Relaxed structures from a DFT study of these cases:
- an O vacancy with added 2 H near the interface of amorphous Al2O3 on amorphous In3GaZn2O8
- an O vacancy near the interface of amorphous Al2O3 on amorphous In3GaZn2O8

They can include metastable forms and reference structures, such as a clean host or a free molecule. Learned potentials proposed many of the starting structures, and made any amorphous part.

A periodic cell (Al52Ga10H2In30O157Zn20, charge +4), relaxed in r2SCAN:
271
Lattice="11 0 0 0 11 0 0 0 26.1985" pbc="T T T"
O 5.322 7.123 0.325
O 7.536 9.527 0.33
O 0.224 10.019 0.252
In 8.107 3.557 0.437
Zn 3.584 0.302 0.784
In 2.466 3.684 0.76
O 9.169 5.14 1.015
Ga 5.611 5.283 1.035
In 9.375 9.016 1.129
Zn 7.474 0.408 1.164
O 5.947 3.235 1.154
In 3.332 7.421 1.178
O 1.211 7.722 1.202
O 3.758 5.203 1.456
In 0.041 5.965 1.484
O 8.976 2.089 1.643
Zn 10.894 2.278 1.714
O 3.217 9.645 1.752
O 3.236 1.987 1.931
Zn 1.275 9.739 2.004
O 0.887 3.87 2.292
O 5.919 0.146 2.377
O 9.426 7.408 2.425
O 0.785 0.706 2.641
O 8.821 10.502 2.574
Zn 8.388 5.694 2.735
O 6.458 5.75 2.669
In 5.289 2.093 2.793
O 3.913 7.238 3.187
Ga 2.289 1.471 3.493
Zn 8.826 2.713 3.514
Zn 4.105 5.178 3.457
O 0.552 6.437 3.637
In 4.23 9.424 3.587
O 0.189 9.355 3.657
Ga 10.216 10.969 3.716
O 7.128 1.97 3.945
O 9.382 4.486 4.004
Ga 10.186 7.661 4.139
O 4.706 3.518 4.196
O 6.112 8.924 4.205
In 7.196 10.7 4.173
O 3.591 0.368 4.265
Zn 2.284 7.07 4.34
In 0.605 4.358 4.358
O 10.016 1.552 4.592
In 6.387 6.897 4.585
O 2.615 5.238 4.831
O 1.762 2.531 4.896
O 8.516 7.134 5.016
O 2.918 8.69 5.217
Zn 1.151 9.435 5.393
O 8.948 10.205 5.443
In 6.311 2.901 5.623
O 6.833 5.006 5.66
O 10.835 8.045 5.924
Zn 4.337 0.496 6.049
O 6.395 0.482 6.016
In 8.93 5.001 6.076
In 3.147 3.848 6.187
O 0.061 4.803 6.336
O 5.116 6.908 6.259
In 9.118 1.079 6.466
Zn 1.191 1.526 6.523
O 4.545 2.357 6.617
O 8.118 2.978 6.77
In 8.895 8.413 6.813
O 1.212 10.607 6.863
Zn 0.376 6.522 7.113
In 3.859 8.248 7.109
Zn 5.84 5.466 7.31
O 10.628 1.882 7.533
O 4.316 10.298 7.617
O 2.132 2.79 7.709
O 9.347 6.44 7.674
O 1.768 7.743 7.877
O 7.17 8.752 7.9
In 6.437 10.768 8.029
O 4.169 4.691 8.077
Ga 0.915 9.448 8.227
O 8.361 0.543 8.39
In 4.002 2.54 8.698
In 7.784 2.765 8.866
O 6.824 4.852 8.927
O 10.162 9.192 8.858
O 5.95 1.689 8.96
In 0.381 2.997 9.048
O 4.379 8 9.191
Zn 8.663 5.581 9.271
O 9.464 3.837 9.691
Zn 2.319 7.517 9.813
In 6.567 8.047 9.758
O 1.823 9.648 9.834
In 3.943 10.109 9.82
O 3.239 1.091 10.02
In 4.832 5.205 10.044
In 9.277 0.046 10.183
O 6.098 10.07 10.226
O 1.841 3.681 10.331
O 10.829 1.361 10.444
O 8.51 7.178 10.448
Ga 10.162 8.035 10.365
Zn 1.457 0.406 10.649
O 0.56 6.911 10.595
O 4.635 3.261 10.729
O 7.986 1.681 10.906
Zn 6.004 1.828 10.972
O 3.253 6.32 11.059
O 6.024 6.52 11.17
Ga 2.981 2.645 11.499
O 9.807 9.436 11.614
In 1.493 5.3 11.72
In 9.332 2.966 11.821
O 3.8 9.479 11.932
Zn 7.85 6.425 12.177
O 2.122 1.162 12.335
In 4.543 7.481 12.322
Zn 5.732 10.26 12.278
O 10.851 4.166 12.404
O 7.95 4.525 12.538
O 5.372 1.067 12.609
O 2.806 3.975 12.766
O 6.38 8.547 12.797
O 10.06 1.471 13.342
Ga 10.016 8.873 13.365
Ga 0.873 1.389 13.62
In 2.571 9.575 13.622
O 8.796 7.348 13.787
O 0.731 8.389 13.762
O 5.482 3.639 14.041
Al 7.174 4.107 14.032
O 3.472 7.66 14.02
Al 0.245 4.255 14.079
O 1.216 5.683 14.089
Ga 5.927 1.75 14.194
Zn 3.71 4.29 14.328
O 7.666 2.462 14.475
In 7.258 8.781 14.619
O 1.343 10.93 14.634
O 1.125 2.868 14.692
O 9.434 9.896 14.845
O 6.674 10.774 14.776
Al 0.9 7.114 14.99
O 9.888 4.566 15.141
O 7.261 5.56 15.135
In 9.138 1.157 15.204
Al 9.009 6.095 15.376
O 4.092 5.816 15.79
Al 3.715 7.717 15.821
O 3.188 9.466 15.773
O 5.166 1.522 15.937
O 10.312 7.262 15.891
O 5.731 7.702 15.907
Al 5.8 5.866 16.171
O 3.085 3.574 16.282
O 2.036 7.002 16.319
Al 9.856 8.941 16.346
Al 1.88 10.533 16.308
Al 6.254 0.218 16.415
Al 1.371 2.668 16.443
O 10.458 2.218 16.615
Al 2.542 5.3 16.687
O 8.124 8.598 16.695
O 7.823 0.904 16.936
O 2.112 1.168 16.915
Al 4.561 2.838 16.927
O 5.805 4.128 16.929
Al 10.146 3.943 16.957
O 0.35 9.711 17.002
O 0.897 4.412 17.073
O 8.812 5.038 17.259
Al 6.53 8.337 17.43
O 5.587 9.909 17.378
Al 7.256 4.535 17.781
O 6.645 6.279 17.931
O 4.048 7.803 17.92
O 2.611 10.285 18.247
Al 4.145 9.499 18.32
O 4.234 2.091 18.491
O 2.802 5.381 18.488
Al 7.844 1.383 18.601
Al 2.538 1.165 18.738
Al 0.911 9.622 18.731
O 1.466 2.627 18.841
O 7.445 3.171 18.927
O 10.102 3.484 18.938
Al 2.941 7.042 19.045
Al 1.4 4.403 19.063
O 6.412 0.588 19.224
O 6.787 8.502 19.217
O 1.489 8.004 19.301
O 10.196 9.015 19.319
O 9.304 0.904 19.416
Al 10.858 1.91 19.44
O 0.752 0.254 19.526
O 0.239 5.728 19.451
Al 7.251 6.866 19.542
H 6.869 3.126 19.755
Al 9.746 4.907 19.895
O 8.873 6.453 19.864
Al 10.799 7.407 19.896
Al 5.007 1.508 20.012
H 5.236 5.86 20.098
O 4.495 9.522 20.098
Al 9.44 10.323 20.249
Al 6.285 9.968 20.29
O 3.287 0.967 20.444
O 6.119 5.731 20.514
O 3.76 6.694 20.697
O 1.903 4.298 20.922
O 5.96 2.827 20.972
O 7.905 10.166 21.03
O 0.342 1.974 21.226
Al 0.848 0.256 21.446
O 5.515 0.372 21.424
O 1.965 9.868 21.5
Al 3.699 10.511 21.47
O 9.832 4.571 21.605
O 0.023 7.432 21.639
Al 2.891 5.496 21.733
O 10.327 10.429 21.732
Al 5.889 4.392 21.769
Al 4.785 7.656 21.905
O 6.218 8.625 21.89
Al 1.274 3.114 22.108
Al 6.497 1.562 22.414
O 4.229 4.517 22.403
Al 1.57 8.264 22.435
Al 0.04 5.802 22.57
O 8.107 2.331 22.736
O 3.451 8.447 22.725
Al 7.507 9.578 22.654
O 1.825 6.393 22.767
O 7.129 4.918 22.901
Al 8.802 4.189 23.027
O 2.596 2.364 23.069
O 3.9 10.947 23.288
O 0.884 0.41 23.398
O 0.603 4.129 23.367
O 6.892 0.047 23.532
O 5.058 6.729 23.515
O 8.921 8.945 23.482
Al 10.382 10.081 23.452
O 5.506 2.443 23.647
Al 3.957 3.273 23.653
O 9.629 5.915 23.679
Al 2.509 0.769 23.904
O 0.638 8.835 23.894
Al 8.588 1.661 24.332
Al 6.452 5.899 24.262
Al 9.14 7.421 24.42
Al 4.028 7.992 24.353
Al 5.309 10.847 24.397
O 9.758 0.37 24.624
O 9.334 3.402 24.62
O 7.437 7.222 24.87
O 5.284 9.151 24.863
Al 0.065 3.819 25.031
O 3.897 3.373 25.383
O 2.669 7.939 25.389
Al 0.427 0.57 25.475
O 6.385 4.7 25.531
O 2.226 0.487 25.575
O 7.373 1.853 25.609
Al 5.594 2.559 25.634
Al 0.891 8.375 25.67
O 5.019 0.842 25.79
O 10.175 7.7 25.792
O 0.4 2.302 25.935
Al 6.465 8.326 25.916
O 0.977 4.948 26.012

A periodic cell (Al52Ga10H2In30O157Zn20, charge +4), relaxed in r2SCAN:
271
Lattice="11 0 0 0 11 0 0 0 26.1985" pbc="T T T"
O 0.229 9.966 0.223
O 5.39 7.111 0.349
O 7.572 9.526 0.287
In 8.152 3.522 0.39
Zn 3.532 0.306 0.792
In 2.477 3.709 0.752
O 9.172 5.119 1.047
Ga 5.641 5.255 1.078
In 3.388 7.434 1.132
O 1.252 7.667 1.13
In 9.397 8.989 1.079
Zn 7.477 0.39 1.213
O 5.945 3.198 1.196
O 3.775 5.213 1.448
In 0.047 5.947 1.442
O 8.99 2.086 1.659
Zn 10.9 2.292 1.69
O 3.21 9.641 1.746
O 3.224 1.998 1.924
Zn 1.277 9.704 1.984
O 0.891 3.896 2.249
O 5.914 0.109 2.416
O 9.446 7.408 2.388
O 0.785 0.709 2.606
O 8.824 10.475 2.553
O 6.467 5.736 2.707
Zn 8.399 5.689 2.744
In 5.272 2.063 2.825
O 3.929 7.254 3.157
Ga 2.276 1.477 3.482
Zn 8.824 2.718 3.515
Zn 4.118 5.193 3.454
O 0.562 6.448 3.604
O 0.192 9.359 3.624
In 4.257 9.441 3.567
Ga 10.223 10.979 3.67
O 7.13 1.964 3.949
O 9.4 4.482 4.011
Ga 10.19 7.665 4.114
O 3.603 0.396 4.243
O 4.706 3.528 4.202
O 6.114 8.924 4.245
In 7.207 10.693 4.2
In 0.613 4.382 4.34
Zn 2.296 7.089 4.298
O 10.021 1.54 4.58
In 6.395 6.899 4.597
O 2.618 5.258 4.813
O 1.754 2.551 4.874
O 8.527 7.135 4.993
O 2.929 8.706 5.187
Zn 1.158 9.441 5.36
O 8.945 10.205 5.453
In 6.316 2.906 5.625
O 6.842 5.012 5.674
O 10.844 8.054 5.894
Zn 4.325 0.512 6.042
O 6.383 0.501 6.019
In 8.942 5.006 6.074
In 3.154 3.873 6.174
O 0.077 4.813 6.33
O 5.099 6.897 6.25
In 9.132 1.084 6.462
Zn 1.192 1.553 6.513
O 4.537 2.373 6.615
O 8.132 2.984 6.761
In 8.903 8.427 6.813
O 1.231 10.629 6.816
Zn 0.385 6.54 7.089
In 3.861 8.261 7.088
Zn 5.839 5.475 7.315
O 10.637 1.868 7.551
O 4.305 10.31 7.601
O 2.124 2.829 7.697
O 9.352 6.452 7.655
O 1.774 7.763 7.853
O 7.16 8.772 7.891
In 6.424 10.789 8.027
O 4.168 4.709 8.084
Ga 0.92 9.475 8.183
O 8.348 0.565 8.381
In 3.993 2.568 8.694
O 10.162 9.2 8.779
In 7.775 2.795 8.855
O 6.824 4.872 8.932
O 5.943 1.717 8.951
In 0.38 3.04 9.036
O 4.366 8.02 9.178
Zn 8.659 5.618 9.26
O 9.459 3.871 9.676
Zn 2.305 7.531 9.791
In 6.548 8.083 9.753
O 1.797 9.682 9.802
In 3.915 10.126 9.8
O 3.234 1.113 10.003
In 4.832 5.235 10.052
In 9.291 0.099 10.153
O 6.06 10.104 10.228
O 1.832 3.73 10.335
Ga 10.167 8.083 10.318
O 10.829 1.421 10.44
O 8.509 7.237 10.404
Zn 1.452 0.442 10.633
O 0.547 6.941 10.583
O 4.626 3.286 10.73
O 7.971 1.717 10.89
Zn 5.987 1.841 10.959
O 3.236 6.346 11.049
O 6.027 6.561 11.174
Ga 2.966 2.703 11.504
O 9.885 9.53 11.534
In 1.465 5.338 11.738
In 9.321 2.985 11.802
O 3.736 9.504 11.924
Zn 7.893 6.488 12.156
O 2.112 1.216 12.314
In 4.508 7.505 12.315
Zn 5.652 10.314 12.283
O 10.843 4.145 12.406
O 5.376 1.129 12.634
O 7.997 4.602 12.575
O 2.835 4.046 12.769
O 6.244 8.618 12.845
O 10.047 1.47 13.326
Ga 10.014 8.965 13.3
Ga 0.858 1.397 13.597
O 8.758 7.581 13.594
In 2.564 9.572 13.645
O 0.71 8.439 13.785
O 1.114 5.709 14.028
O 3.453 7.642 14.039
O 5.542 3.74 14.066
Al 7.243 4.181 14.073
Al 0.191 4.254 14.088
Ga 5.953 1.847 14.189
Zn 3.757 4.357 14.316
O 7.698 2.518 14.489
In 7.271 8.782 14.593
O 1.392 10.98 14.648
O 1.136 2.89 14.652
O 6.821 10.82 14.799
O 9.508 9.945 14.85
Al 0.867 7.121 14.959
In 9.103 1.106 15.175
O 9.892 4.487 15.26
O 7.346 5.577 15.281
O 4.112 5.823 15.838
Al 9.046 5.946 15.771
Al 3.698 7.703 15.846
O 3.188 9.455 15.795
O 5.172 1.533 15.905
O 10.274 7.237 15.889
O 5.774 7.704 15.962
O 3.107 3.569 16.255
Al 5.812 5.886 16.258
O 2.005 6.955 16.284
Al 9.879 8.956 16.312
Al 1.892 10.541 16.326
Al 6.289 0.26 16.404
Al 1.423 2.639 16.371
O 10.527 2.098 16.584
Al 2.539 5.278 16.702
O 8.166 8.623 16.698
O 2.16 1.176 16.943
Al 4.562 2.82 16.934
O 7.81 1.008 16.971
Al 10.185 3.778 17.013
O 5.816 4.101 16.953
O 0.366 9.696 17.005
O 0.913 4.331 17.096
O 8.877 4.978 17.426
Al 6.589 8.404 17.446
O 5.614 9.95 17.367
Al 7.226 4.518 17.846
O 4.029 7.806 17.911
O 6.652 6.223 18.027
Al 4.164 9.505 18.296
O 2.614 10.272 18.258
O 4.249 2.073 18.507
O 2.78 5.361 18.489
Al 7.856 1.404 18.648
Al 0.922 9.569 18.729
Al 2.571 1.146 18.768
O 1.504 2.6 18.938
O 10.096 3.359 18.88
O 7.473 3.209 19.026
Al 1.409 4.376 19.087
Al 2.967 7.013 19.065
O 1.464 7.928 19.224
O 6.828 8.536 19.22
O 6.428 0.628 19.279
O 10.21 8.955 19.35
O 9.321 0.864 19.419
Al 10.898 1.831 19.398
O 0.765 0.211 19.535
O 0.144 5.621 19.457
Al 9.586 4.847 19.696
Al 7.152 6.878 19.677
H 6.867 3.15 19.848
O 8.809 6.412 19.932
Al 10.828 7.336 19.899
Al 4.999 1.515 20.051
O 4.539 9.587 20.051
Al 9.452 10.278 20.244
Al 6.306 9.986 20.312
O 3.294 0.945 20.496
O 3.587 6.739 20.731
O 6.056 6.136 20.869
O 5.946 2.93 21.002
O 1.869 4.34 20.964
O 7.928 10.195 21.049
O 0.298 1.969 21.23
H 9.54 3.134 21.278
Al 0.869 0.234 21.44
O 9.313 4.078 21.354
O 5.546 0.42 21.483
O 1.983 9.842 21.476
Al 3.732 10.417 21.506
O 0.237 7.335 21.617
Al 5.862 4.589 21.715
O 10.358 10.386 21.713
Al 2.9 5.508 21.771
Al 4.964 7.464 21.79
O 6.203 8.712 21.903
Al 1.282 3.102 22.091
Al 6.458 1.672 22.395
O 4.218 4.507 22.422
Al 1.726 8.264 22.403
O 3.604 8.478 22.593
Al 7.524 9.573 22.65
O 8.095 2.26 22.832
Al 0.25 5.928 22.779
O 7.055 4.838 22.998
O 1.975 6.389 22.977
O 2.558 2.405 23.125
Al 8.696 4.137 23.105
O 0.437 4.136 23.249
O 3.891 10.945 23.317
O 0.895 0.387 23.373
O 9.593 5.938 23.413
O 8.946 8.9 23.431
Al 10.428 10.013 23.418
O 5.075 6.709 23.534
O 6.982 0.054 23.613
O 5.474 2.359 23.715
Al 3.975 3.275 23.674
O 0.701 8.788 23.838
Al 2.502 0.78 23.919
Al 4.082 8.04 24.25
Al 8.328 1.261 24.308
Al 6.417 5.863 24.326
Al 9.131 7.373 24.348
Al 5.312 10.868 24.413
O 9.746 0.26 24.6
O 9.274 3.559 24.692
O 5.347 9.157 24.829
O 7.462 7.177 24.866
Al 0.01 3.775 25.001
O 2.747 8.014 25.339
O 3.901 3.366 25.404
Al 0.39 0.538 25.464
O 2.187 0.493 25.58
O 6.388 4.665 25.591
Al 0.939 8.34 25.622
O 7.355 1.769 25.679
Al 5.573 2.528 25.702
O 10.216 7.631 25.692
O 4.992 0.813 25.831
O 0.326 2.264 25.889
O 0.974 4.911 25.92
Al 6.499 8.313 25.897

A periodic cell (Al52Ga10H2In30O157Zn20, charge +2), relaxed in r2SCAN:
271
Lattice="11 0 0 0 11 0 0 0 26.1985" pbc="T T T"
O 0.282 10.036 0.246
O 7.507 9.475 0.268
In 8.152 3.529 0.505
O 5.439 7.124 0.561
In 2.512 3.712 0.735
Zn 3.593 0.317 0.806
Zn 6.977 0.264 0.856
O 9.186 5.189 1.003
Ga 5.668 5.259 1.093
In 3.389 7.433 1.147
In 9.358 9.084 1.133
O 5.944 3.174 1.186
O 1.253 7.71 1.188
O 3.803 5.198 1.457
In 0.064 5.983 1.492
O 9.126 2.207 1.718
Zn -0.001 2.347 1.696
O 3.241 9.647 1.751
O 3.254 2.005 1.93
Zn 1.307 9.722 1.997
O 0.973 3.936 2.3
O 5.829 0.11 2.413
O 9.435 7.462 2.433
O 0.828 0.737 2.612
O 8.826 10.523 2.579
O 6.505 5.656 2.748
Zn 8.437 5.721 2.744
In 5.285 2.095 2.84
O 3.913 7.247 3.182
Ga 2.308 1.498 3.498
Zn 4.113 5.202 3.466
Ga 10.267 0.026 3.619
Zn 8.849 2.728 3.556
O 0.562 6.477 3.642
In 4.271 9.438 3.582
O 0.22 9.396 3.651
O 7.139 1.965 3.939
O 9.425 4.507 4.023
Ga 10.193 7.705 4.148
O 4.707 3.539 4.223
O 6.154 8.912 4.18
In 7.244 10.698 4.153
O 3.59 0.384 4.264
Zn 2.297 7.11 4.337
In 0.636 4.4 4.364
O 10.052 1.536 4.601
In 6.423 6.893 4.601
O 1.778 2.563 4.895
O 2.634 5.279 4.85
O 8.541 7.138 5.034
O 2.954 8.718 5.223
Zn 1.181 9.465 5.385
O 8.922 10.184 5.497
In 6.33 2.887 5.639
O 6.856 5.002 5.683
O 10.862 8.076 5.919
O 6.365 0.471 5.982
Zn 4.324 0.5 6.054
In 8.959 5.008 6.085
In 3.176 3.882 6.194
O 0.098 4.824 6.345
O 5.147 6.928 6.274
In 9.178 1.058 6.468
Zn 1.21 1.568 6.531
O 4.544 2.368 6.616
O 8.156 2.961 6.738
In 8.908 8.432 6.854
O 1.235 10.644 6.852
Zn 0.401 6.554 7.102
In 3.898 8.268 7.135
Zn 5.871 5.486 7.326
O 10.651 1.922 7.545
O 4.308 10.311 7.616
O 2.149 2.832 7.716
O 9.38 6.449 7.667
O 1.811 7.761 7.867
O 7.181 8.747 7.97
In 6.44 10.764 8.004
O 4.194 4.717 8.084
Ga 0.967 9.473 8.214
O 8.375 0.534 8.353
In 4.017 2.563 8.705
In 7.803 2.771 8.837
O 10.204 9.177 8.783
O 5.969 1.715 8.896
O 6.859 4.825 8.909
In 0.42 3.034 9.073
O 4.389 8.055 9.247
Zn 8.664 5.601 9.255
O 9.481 3.851 9.658
Zn 2.339 7.516 9.805
O 1.839 9.67 9.838
In 6.594 8.176 9.906
In 3.972 10.134 9.866
O 3.274 1.105 10.015
In 9.319 0.063 10.126
In 4.884 5.192 10.059
O 6.093 10.218 10.2
O 1.918 3.712 10.343
Ga 10.2 8.047 10.318
O 10.866 1.378 10.403
O 8.54 7.212 10.401
Zn 1.498 0.445 10.649
O 0.581 6.905 10.576
O 4.693 3.244 10.723
O 7.995 1.649 10.841
Zn 6.01 1.65 10.905
O 3.262 6.315 11.052
O 6.051 6.513 11.15
Ga 3.054 2.701 11.538
O 9.895 9.508 11.501
In 9.298 2.945 11.77
In 1.505 5.299 11.762
O 3.772 9.551 12.003
Zn 7.91 6.374 12.111
O 2.145 1.246 12.323
O 10.91 4.024 12.311
In 4.521 7.505 12.283
O 7.937 4.489 12.465
O 6.302 8.584 12.647
O 5.321 1.239 12.66
Zn 5.583 10.362 12.717
O 2.924 4.046 12.814
O 10.047 1.427 13.266
Ga 9.974 8.947 13.266
O 8.764 7.526 13.504
Ga 0.857 1.441 13.566
In 2.51 9.54 13.642
O 0.693 8.42 13.709
Al 0.022 4.244 14.023
O 0.989 5.679 13.982
O 3.43 7.591 14.005
Ga 5.901 2.07 14.16
O 5.694 3.919 14.232
Al 7.559 4.214 14.164
Zn 3.855 4.504 14.315
O 7.708 2.422 14.429
In 7.183 8.532 14.533
O 6.371 10.46 14.646
O 1.335 10.983 14.602
O 0.985 2.918 14.664
O 9.466 4.53 14.778
O 9.44 9.926 14.779
Al 0.83 7.113 14.9
In 9.149 1.08 15.143
O 7.302 5.756 15.195
Al 9.032 5.994 15.696
O 10.265 7.287 15.791
Al 3.671 7.656 15.821
O 3.085 9.414 15.788
O 5.267 1.592 15.896
O 4.081 5.786 15.884
O 5.636 7.711 15.908
Al 6.166 0.088 16.248
O 1.956 6.905 16.232
O 3.053 3.553 16.282
Al 5.831 5.851 16.267
Al 9.798 8.97 16.266
Al 1.819 10.56 16.279
Al 1.271 2.664 16.393
O 10.432 2.073 16.611
O 8.104 8.525 16.617
Al 2.419 5.213 16.691
O 7.844 0.433 16.757
O 2.093 1.19 16.885
Al 4.632 2.933 16.899
O 0.296 9.741 16.972
O 0.697 4.296 17.055
O 5.848 4.223 17.169
O 8.966 5.148 17.247
Al 9.834 3.578 17.329
Al 6.536 8.309 17.42
O 5.512 9.893 17.403
O 8.109 2.92 17.842
O 6.681 6.436 17.866
O 3.897 7.77 17.899
Al 7.423 4.551 18.04
Al 7.944 1.259 18.302
Al 4.06 9.453 18.289
O 2.573 10.335 18.283
O 4.293 2.13 18.423
O 2.509 5.343 18.482
Al 2.646 1.26 18.662
Al 0.834 9.659 18.705
O 1.464 2.577 18.918
Al 2.74 6.994 18.946
Al 1.039 4.39 19.041
O 6.492 0.639 19.131
O 10.26 3.494 19.146
O 6.749 8.493 19.223
O 1.388 8.042 19.255
O 10.135 9.048 19.296
O 9.296 0.903 19.381
O 10.856 5.822 19.387
Al 7.241 6.776 19.55
Al 10.898 1.836 19.557
O 0.652 0.159 19.671
Al 5.128 1.603 19.934
Al 9.378 4.919 19.934
Al 10.754 7.486 19.936
H 5.074 5.978 20.074
O 4.488 9.42 20.157
Al 6.366 10.057 20.153
Al 9.468 10.363 20.266
O 3.39 1.006 20.351
O 8.787 6.998 20.459
O 5.91 5.978 20.59
O 3.552 6.746 20.563
O 1.692 4.427 20.947
O 5.979 2.837 20.987
O 7.911 10.129 21.025
O 5.559 0.364 21.341
O 0.346 1.93 21.325
H 8.757 7.258 21.391
Al 4.65 7.986 21.365
Al 3.739 10.654 21.452
Al 0.824 0.212 21.553
Al 5.897 4.464 21.643
O 9.772 4.625 21.629
O 2.043 9.925 21.595
Al 2.849 5.544 21.707
O 0.11 7.45 21.655
O 10.3 10.392 21.807
O 6.176 8.528 21.987
Al 1.267 3.14 22.112
O 4.202 4.511 22.26
Al 6.495 1.6 22.389
Al 1.61 8.246 22.484
Al 0.064 5.767 22.565
Al 7.442 9.539 22.634
O 3.498 8.321 22.651
O 8.121 2.311 22.769
O 7.103 4.903 22.876
O 1.828 6.37 22.854
O 2.63 2.396 23.034
Al 8.775 4.163 23.034
O 3.932 10.974 23.274
O 0.567 4.1 23.383
O 6.864 0.025 23.507
O 0.903 0.421 23.484
O 8.861 8.875 23.477
Al 10.311 10.008 23.509
Al 3.995 3.341 23.607
O 5.515 2.442 23.668
O 9.659 5.924 23.697
Al 2.551 0.822 23.906
O 0.633 8.833 23.909
O 4.895 6.399 23.962
Al 6.437 5.782 24.315
Al 4.042 7.856 24.266
Al 8.606 1.649 24.36
Al 5.314 10.77 24.388
Al 9.123 7.38 24.474
O 9.745 0.328 24.645
O 9.316 3.399 24.649
O 5.273 9.066 24.838
O 7.437 7.117 24.903
Al 0.052 3.82 25.043
Al 0.476 0.566 25.431
O 3.916 3.342 25.358
O 2.702 7.993 25.365
O 2.297 0.541 25.579
Al 5.627 2.58 25.622
O 6.479 4.585 25.596
O 7.404 1.806 25.655
Al 0.92 8.384 25.676
O 5.131 0.767 25.83
O 10.168 7.757 25.813
O 0.418 2.295 25.905
Al 6.45 8.234 25.888
O 0.983 4.945 26.011
